Relaxed structures: I-43m Pd16S7(110) on Fm-3m Al(111)

2 cells of Pd16S7(110) on 16 of Al(111), with [1-1-1] along [2-31]; the film is strained by +1.0% and −4.3% in the plane and +2.2% along its normal. The learned potential PET-MAD placed the film on the substrate, for up to three pairs of terminations. DFT then relaxed up to 6 Å on each side of the interface, with the rest of the substrate held and the rest of the film rigid, and the same atoms of each slab alone.

The interface (96 Al, 64 Pd and 28 S atoms), relaxed in r2SCAN+rVV10:
188
Lattice="-1.4063 7.3076 0 -14.0635 -4.8717 0 0 0 38.4" pbc="T T F"
Al -12.659 -4.069 6.788
Al -14.065 -1.633 6.788
Al -11.252 -1.633 6.788
Al -8.44 -1.633 6.788
Al -5.627 -1.633 6.788
Al -12.659 0.803 6.788
Al -9.846 0.803 6.788
Al -7.033 0.803 6.788
Al -4.221 0.803 6.788
Al -1.408 0.803 6.788
Al -11.252 3.239 6.788
Al -8.44 3.239 6.788
Al -5.627 3.239 6.788
Al -2.814 3.239 6.788
Al -4.221 5.675 6.788
Al -1.408 5.675 6.788
Al -14.062 -3.252 9.107
Al -11.249 -3.252 9.107
Al -12.655 -0.816 9.107
Al -9.843 -0.816 9.107
Al -7.03 -0.816 9.107
Al -4.217 -0.816 9.107
Al -14.062 1.62 9.107
Al -11.249 1.62 9.107
Al -8.437 1.62 9.107
Al -5.624 1.62 9.107
Al -2.811 1.62 9.107
Al -9.843 4.056 9.107
Al -7.03 4.056 9.107
Al -4.217 4.056 9.107
Al -1.405 4.056 9.107
Al -2.811 6.492 9.107
Al -12.657 -2.436 11.403
Al -9.844 -2.436 11.403
Al -7.032 -2.436 11.403
Al -14.063 0 11.403
Al -11.251 0 11.403
Al -8.438 0 11.403
Al -5.625 0 11.403
Al -2.813 0 11.403
Al 0 0 11.403
Al -12.657 2.436 11.403
Al -9.844 2.436 11.403
Al -7.032 2.436 11.403
Al -4.219 2.436 11.403
Al -1.406 2.436 11.403
Al -5.625 4.872 11.403
Al -2.813 4.872 11.403
Al -12.657 -4.06 13.7
Al -14.063 -1.624 13.7
Al -11.251 -1.624 13.7
Al -8.438 -1.624 13.7
Al -5.625 -1.624 13.7
Al -12.657 0.812 13.7
Al -9.844 0.812 13.7
Al -7.032 0.812 13.7
Al -4.219 0.812 13.7
Al -1.406 0.812 13.7
Al -11.251 3.248 13.7
Al -8.438 3.248 13.7
Al -5.625 3.248 13.7
Al -2.813 3.248 13.7
Al -4.219 5.684 13.7
Al -1.406 5.684 13.7
Al -14.059 1.663 15.947
Al -7.004 3.986 15.926
Al -14.081 -3.19 15.998
Al -12.664 -0.826 16.041
Al -9.863 -0.815 16.045
Al -7.074 -0.83 16.013
Al -4.224 -0.79 16.049
Al -11.28 1.646 16.039
Al -8.458 1.581 15.99
Al -5.612 1.572 16.046
Al -9.876 4.04 16.028
Al -4.191 4.045 15.995
Al -1.411 4.088 15.986
Al -2.867 6.544 16.016
Al -2.839 1.617 16.149
Al -11.296 -3.263 16.297
Al -14.002 -4.821 18.13
Al -5.652 4.86 18.125
Al -13.965 0.197 18.202
Al -6.97 2.21 18.204
Al -8.29 4.57 18.159
Al -2.766 5.023 18.241
Al -11.29 0.102 18.291
Al -9.976 2.433 18.304
Al -1.505 2.6 18.307
Al -9.56 -2.218 18.398
Al -5.824 -0.248 18.376
Al -4.336 2.469 18.485
Al -12.738 -2.343 18.634
Al -2.744 0.044 18.937
Al -12.611 2.626 18.859
Al -9.011 0.312 19.779
Pd -7.586 -1.579 20.104
Pd -0.467 1.324 20.06
Pd -8.31 2.783 20.055
Pd -1.233 4.36 20.098
Pd -4.323 4.806 20.074
Pd -10.994 -1.372 20.201
Pd -3.024 2.353 20.482
Pd -10.877 3.666 20.451
S -5.713 -0.066 20.711
S -13.557 1.027 20.711
Pd -5.78 2.159 21.132
Pd -12.138 -4.035 21.22
Pd -11.33 1.112 21.242
Pd -3.49 -0.132 21.343
S -6.035 4.304 21.716
S -1.253 -0.08 21.802
S -9.111 1.316 21.885
S -12.444 -1.923 21.972
Pd -9.105 -0.948 22.349
Pd -0.603 2.925 22.425
Pd -8.243 4.232 22.383
Pd -2.733 5.051 22.393
Pd -6.345 -0.508 22.93
S -9.065 -3.138 22.974
Pd -14.055 0.672 22.951
S -2.789 2.886 23.037
Pd -4.459 1.332 23.45
Pd -13.907 -4.306 23.479
Pd -11.605 -0.51 23.503
Pd -7.537 1.846 23.47
Pd -12.125 2.526 23.479
Pd -5.295 5.531 23.465
Pd -10.294 -2.386 25.014
S -3.228 -0.257 25.03
Pd -8.902 -0.052 25.04
Pd -1.868 1.763 25.017
Pd -9.594 3.005 25.013
Pd -3.976 3.699 25.041
S -12.367 -3.718 25.09
Pd -13.537 -1.746 25.096
S -6.842 -0.957 25.073
S -14.588 0.246 25.095
S -10.932 1.002 25.063
S -6.037 2.389 25.098
Pd -7.204 4.358 25.086
Pd -2.584 6.024 25.059
Pd -4.388 1.348 26.562
Pd -12.123 2.566 26.562
Pd -13.982 -4.273 26.659
Pd -11.56 -0.532 26.663
Pd -7.654 1.816 26.659
Pd -5.231 5.558 26.663
S -2.641 2.949 27.099
S -10.376 4.167 27.099
Pd -6.285 -0.479 27.22
Pd -14.02 0.739 27.22
Pd -9.014 -0.949 27.747
Pd -2.685 5.141 27.747
Pd -14.465 -1.862 27.753
Pd -8.136 4.228 27.753
S -12.247 -1.846 28.338
S -1.38 0.02 28.299
S -9.114 1.238 28.299
S -5.918 4.243 28.338
Pd -12.189 -4.038 28.801
Pd -3.616 -0.044 28.778
Pd -11.351 1.174 28.778
Pd -5.861 2.051 28.801
Pd -3.178 2.524 29.383
Pd -10.913 3.742 29.383
S -5.844 -0.132 29.475
S -13.578 1.086 29.475
Pd -7.581 -1.77 29.992
Pd -10.731 -1.233 29.963
Pd -0.71 1.395 29.976
Pd -8.445 2.613 29.976
Pd -1.252 4.32 29.992
Pd -4.402 4.857 29.963
Pd -7.174 0.653 31.247
Pd -14.909 1.871 31.247
Pd -5.058 -1.33 31.301
Pd -12.793 -0.112 31.301
Pd -12.121 -3.15 31.414
Pd -2.693 0.031 31.371
Pd -10.428 1.249 31.371
Pd -5.792 2.939 31.414
S -9.11 -0.644 31.514
S -2.781 5.445 31.514
S -14.118 -2.008 31.62
S -3.722 2.032 31.558
S -11.457 3.25 31.558
S -7.79 4.082 31.62

The strained slab of I-43m Pd16S7(110) alone (64 Pd and 28 S atoms), relaxed in r2SCAN+rVV10:
92
Lattice="-1.4063 7.3076 0 -14.0635 -4.8717 0 0 0 25.6" pbc="T T F"
Pd -14.171 -3.125 7.206
Pd -7.592 -1.763 7.171
Pd -7.842 2.965 7.206
Pd -1.263 4.327 7.171
Pd -10.435 -1.676 7.262
S -5.836 -0.347 7.309
S -13.571 0.871 7.309
Pd -4.106 4.414 7.262
Pd -3.63 -0.365 7.876
Pd -11.364 0.853 7.875
Pd -5.599 1.837 8.022
Pd -2.757 2.183 7.998
Pd -13.334 3.055 8.022
Pd -10.492 3.401 7.998
S -1.388 0.081 8.173
S -9.123 1.298 8.173
S -12.335 -2.06 8.357
S -6.006 4.03 8.356
Pd -8.99 -0.761 9.278
Pd -2.662 5.329 9.279
Pd -14.477 -1.789 9.509
Pd -8.148 4.301 9.51
Pd -6.196 -0.415 9.634
Pd -13.931 0.803 9.634
Pd -14.047 -4.351 10.056
S -8.964 -2.941 10.055
Pd -11.659 -0.644 10.129
Pd -7.718 1.739 10.056
S -2.635 3.149 10.055
Pd -5.331 5.445 10.129
Pd -4.214 1.337 10.303
Pd -11.949 2.555 10.303
S -12.495 -3.77 11.745
S -6.166 2.319 11.745
S -6.751 -0.895 11.826
S -3.22 -0.342 11.755
S -14.486 0.323 11.826
S -10.955 0.876 11.756
Pd -1.83 1.729 11.815
Pd -9.565 2.947 11.815
Pd -10.352 -2.377 11.862
Pd -8.875 -0.058 11.886
Pd -4.023 3.713 11.862
Pd -2.547 6.032 11.886
Pd -13.495 -1.715 11.951
Pd -7.167 4.374 11.951
Pd -4.392 1.346 13.353
Pd -12.127 2.564 13.353
Pd -13.986 -4.275 13.451
Pd -11.564 -0.534 13.455
Pd -7.658 1.814 13.451
Pd -5.235 5.556 13.455
S -2.645 2.947 13.891
S -10.38 4.165 13.891
Pd -6.29 -0.481 14.011
Pd -14.024 0.737 14.011
Pd -14.469 -1.864 14.544
Pd -9.018 -0.951 14.538
Pd -8.14 4.226 14.544
Pd -2.689 5.139 14.538
S -12.251 -1.848 15.129
S -1.384 0.018 15.09
S -9.119 1.236 15.09
S -5.922 4.241 15.129
Pd -12.193 -4.04 15.592
Pd -3.62 -0.046 15.569
Pd -11.355 1.172 15.569
Pd -5.865 2.049 15.592
Pd -3.182 2.522 16.174
Pd -10.917 3.74 16.174
S -5.848 -0.134 16.267
S -13.583 1.084 16.267
Pd -7.585 -1.772 16.784
Pd -10.735 -1.235 16.755
Pd -0.714 1.393 16.767
Pd -8.449 2.611 16.767
Pd -1.256 4.318 16.784
Pd -4.406 4.855 16.755
Pd -7.178 0.651 18.038
Pd -14.913 1.869 18.038
Pd -5.062 -1.332 18.093
Pd -12.797 -0.114 18.093
Pd -12.125 -3.152 18.206
Pd -2.697 0.029 18.162
Pd -10.432 1.247 18.162
Pd -5.796 2.937 18.206
S -9.114 -0.646 18.306
S -3.726 2.03 18.349
S -11.461 3.248 18.349
S -2.785 5.443 18.306
S -14.122 -2.01 18.412
S -7.794 4.08 18.412

The interface (96 Al, 64 Pd and 28 S atoms), relaxed in r2SCAN+rVV10:
188
Lattice="-1.4063 7.3076 0 -14.0635 -4.8717 0 0 0 38.4" pbc="T T F"
Al -12.659 -4.069 6.822
Al -14.065 -1.633 6.822
Al -11.252 -1.633 6.822
Al -8.44 -1.633 6.822
Al -5.627 -1.633 6.822
Al -12.659 0.803 6.822
Al -9.846 0.803 6.822
Al -7.033 0.803 6.822
Al -4.221 0.803 6.822
Al -1.408 0.803 6.822
Al -11.252 3.239 6.822
Al -8.44 3.239 6.822
Al -5.627 3.239 6.822
Al -2.814 3.239 6.822
Al -4.221 5.675 6.822
Al -1.408 5.675 6.822
Al -14.062 -3.252 9.14
Al -11.249 -3.252 9.14
Al -12.655 -0.816 9.14
Al -9.843 -0.816 9.14
Al -7.03 -0.816 9.14
Al -4.217 -0.816 9.14
Al -14.062 1.62 9.14
Al -11.249 1.62 9.14
Al -8.437 1.62 9.14
Al -5.624 1.62 9.14
Al -2.811 1.62 9.14
Al -9.843 4.056 9.14
Al -7.03 4.056 9.14
Al -4.217 4.056 9.14
Al -1.405 4.056 9.14
Al -2.811 6.492 9.14
Al -12.657 -2.436 11.437
Al -9.844 -2.436 11.437
Al -7.032 -2.436 11.437
Al -14.063 0 11.437
Al -11.251 0 11.437
Al -8.438 0 11.437
Al -5.625 0 11.437
Al -2.813 0 11.437
Al 0 0 11.437
Al -12.657 2.436 11.437
Al -9.844 2.436 11.437
Al -7.032 2.436 11.437
Al -4.219 2.436 11.437
Al -1.406 2.436 11.437
Al -5.625 4.872 11.437
Al -2.813 4.872 11.437
Al -12.657 -4.06 13.733
Al -14.063 -1.624 13.733
Al -11.251 -1.624 13.733
Al -8.438 -1.624 13.733
Al -5.625 -1.624 13.733
Al -12.657 0.812 13.733
Al -9.844 0.812 13.733
Al -7.032 0.812 13.733
Al -4.219 0.812 13.733
Al -1.406 0.812 13.733
Al -11.251 3.248 13.733
Al -8.438 3.248 13.733
Al -5.625 3.248 13.733
Al -2.813 3.248 13.733
Al -4.219 5.684 13.733
Al -1.406 5.684 13.733
Al -11.244 -3.212 16.023
Al -7.012 -0.829 16.037
Al -4.22 -0.823 16.031
Al -2.784 1.596 16.017
Al -7.031 4.04 16.026
Al -4.216 4.022 15.976
Al -1.389 4.034 16.043
Al -14.046 -3.262 16.082
Al -12.647 -0.766 16.056
Al -9.861 -0.77 16.067
Al -8.464 1.65 16.057
Al -5.614 1.599 16.07
Al -14.061 1.656 16.115
Al -9.834 4.056 16.088
Al -2.769 6.483 16.086
Al -11.226 1.637 16.16
Al -9.787 -2.333 18.248
Al -2.846 -0.057 18.236
Al -8.433 0.054 18.241
Al -2.958 4.766 18.248
Al -7.022 -2.409 18.345
Al -12.699 -2.314 18.298
Al -14.234 0.091 18.315
Al -4.167 2.318 18.28
Al -7 2.375 18.297
Al -1.402 2.394 18.328
Al -12.63 2.622 18.295
Al -5.652 4.808 18.257
Al -5.642 -0.076 18.41
Al -11.351 0.016 18.546
Al -0.064 -0.01 18.63
Al -9.792 2.51 18.628
Pd -11.117 -2.661 20.23
Pd -4.592 3.711 20.234
Pd -5.519 -1.801 20.26
Pd -8.619 -1.308 20.332
Pd -13.116 -0.7 20.292
Pd -4.106 0.659 20.312
S -1.807 -0.23 20.409
S -9.59 0.844 20.394
Pd -11.822 1.727 20.41
S -6.198 1.791 20.486
S -14.013 2.755 20.503
Pd -2.152 5.003 20.493
S -1.191 2.896 20.615
S -8.985 3.925 20.582
Pd -13.555 -2.9 22.008
Pd -6.707 0.094 21.952
Pd -7.251 3.269 22.018
Pd -14.361 1.209 22.107
Pd -2.871 2.407 22.08
Pd -10.652 3.59 22.097
S -11.777 -1.343 22.512
S -5.474 4.817 22.485
Pd -1.44 0.132 22.681
Pd -9.161 1.332 22.652
Pd -9.559 -1.263 23.143
Pd -4.167 -0.322 23.117
Pd -11.854 0.837 23.168
Pd -3.265 4.838 23.155
S -7.35 -1.253 23.653
S -4.329 1.816 23.71
S -12.06 2.982 23.746
S -1.081 4.779 23.751
Pd -12.858 -4.323 24.242
Pd -6.537 1.774 24.214
Pd -8.752 3.884 24.248
Pd -1.011 2.613 24.275
Pd -5.997 4.389 24.746
Pd -12.322 -1.713 24.758
S -0.997 0.442 24.928
S -8.741 1.698 24.908
Pd -9.867 -2.966 25.338
Pd -5.963 -0.62 25.336
Pd -13.698 0.598 25.336
Pd -3.539 3.124 25.338
Pd -10.432 0.131 25.436
Pd -4.103 6.221 25.436
Pd -5.478 1.932 26.848
Pd -13.213 3.15 26.848
Pd -2.337 1.299 26.93
Pd -10.072 2.517 26.93
Pd -0.835 3.59 26.935
Pd -8.57 4.807 26.935
S -12.775 -2.111 26.96
S -9.239 -1.551 27.029
S -4.438 -0.097 27.024
Pd -7.835 0.511 26.966
S -12.173 1.121 27.024
S -6.447 3.979 26.96
S -2.91 4.538 27.029
Pd -1.507 6.601 26.966
Pd -10.21 0.077 28.471
Pd -3.881 6.167 28.471
Pd -9.951 -3.086 28.636
Pd -3.623 3.004 28.636
Pd -6.008 -0.664 28.737
Pd -13.743 0.554 28.737
S -0.939 0.705 28.753
S -8.674 1.923 28.753
Pd -12.217 -1.595 29.137
Pd -5.888 4.494 29.137
Pd -12.773 -4.186 29.32
Pd -6.444 1.904 29.32
Pd -0.969 2.877 29.533
Pd -8.704 4.095 29.533
S -4.31 1.637 30.442
S -12.045 2.855 30.442
S -7.413 -1.132 30.614
S -1.085 4.957 30.614
Pd -3.82 -0.547 30.746
Pd -11.555 0.671 30.746
Pd -1.016 -0.261 30.825
Pd -8.751 0.957 30.825
Pd -9.649 -1.61 30.917
Pd -3.321 4.48 30.917
S -11.877 -1.503 31.447
S -5.548 4.587 31.447
Pd -2.401 1.943 31.547
Pd -10.136 3.161 31.547
Pd -13.604 -2.977 31.608
Pd -6.112 0.536 31.581
Pd -13.847 1.754 31.581
Pd -7.275 3.112 31.608

The strained slab of I-43m Pd16S7(110) alone (64 Pd and 28 S atoms), relaxed in r2SCAN+rVV10:
92
Lattice="-1.4063 7.3076 0 -14.0635 -4.8717 0 0 0 25.6" pbc="T T F"
S -6.143 1.638 7.144
S -13.878 2.856 7.144
S -2.149 -0.513 7.192
S -9.884 0.706 7.192
S -1.075 3.005 7.24
S -8.81 4.223 7.24
Pd -8.74 -1.224 7.397
Pd -4.136 0.537 7.358
Pd -11.872 1.755 7.358
Pd -2.411 4.865 7.397
Pd -11.137 -2.611 7.549
Pd -5.486 -1.822 7.548
Pd -13.221 -0.605 7.549
Pd -4.808 3.479 7.549
Pd -13.659 -3.035 8.775
Pd -6.745 0.159 8.808
Pd -14.48 1.377 8.809
Pd -2.648 2.399 8.832
Pd -7.33 3.055 8.775
Pd -10.383 3.617 8.832
S -11.915 -1.393 9.34
S -5.587 4.697 9.339
Pd -1.529 0.014 9.363
Pd -9.264 1.232 9.364
Pd -9.661 -1.304 9.995
Pd -4.175 -0.408 9.966
Pd -11.909 0.81 9.966
Pd -3.332 4.786 9.995
S -7.418 -1.215 10.501
S -4.183 1.776 10.47
S -11.918 2.994 10.471
S -1.09 4.875 10.501
Pd -12.753 -4.347 11.022
Pd -6.424 1.742 11.022
Pd -1.004 2.685 11.063
Pd -8.739 3.903 11.062
Pd -12.351 -1.746 11.57
S -0.953 0.459 11.604
S -8.688 1.677 11.604
Pd -6.023 4.344 11.57
Pd -9.86 -2.986 12.152
Pd -5.956 -0.64 12.15
Pd -13.691 0.578 12.15
Pd -3.532 3.104 12.152
Pd -10.425 0.111 12.25
Pd -4.096 6.201 12.25
Pd -2.33 1.279 13.744
Pd -5.471 1.912 13.662
Pd -10.065 2.497 13.744
Pd -13.206 3.13 13.662
Pd -0.828 3.57 13.749
Pd -8.563 4.787 13.749
S -12.768 -2.131 13.774
S -9.232 -1.571 13.843
S -4.431 -0.117 13.838
Pd -7.828 0.491 13.78
S -12.166 1.101 13.838
S -6.44 3.959 13.774
S -2.903 4.518 13.843
Pd -1.5 6.581 13.78
Pd -10.203 0.057 15.285
Pd -3.874 6.147 15.285
Pd -9.944 -3.105 15.45
Pd -3.616 2.984 15.45
Pd -6.001 -0.684 15.551
Pd -13.736 0.534 15.551
S -0.932 0.685 15.567
S -8.667 1.903 15.567
Pd -12.21 -1.615 15.951
Pd -5.881 4.474 15.951
Pd -12.766 -4.206 16.134
Pd -6.437 1.884 16.134
Pd -0.962 2.857 16.346
Pd -8.697 4.075 16.346
S -4.303 1.617 17.256
S -12.038 2.835 17.256
S -7.406 -1.152 17.428
S -1.078 4.937 17.428
Pd -3.813 -0.567 17.56
Pd -1.01 -0.281 17.639
Pd -11.548 0.651 17.56
Pd -8.745 0.937 17.639
Pd -9.642 -1.63 17.731
Pd -3.314 4.46 17.731
S -11.87 -1.523 18.261
S -5.541 4.567 18.261
Pd -13.597 -2.997 18.422
Pd -6.105 0.516 18.395
Pd -13.84 1.734 18.395
Pd -2.394 1.923 18.361
Pd -10.129 3.141 18.361
Pd -7.268 3.093 18.422
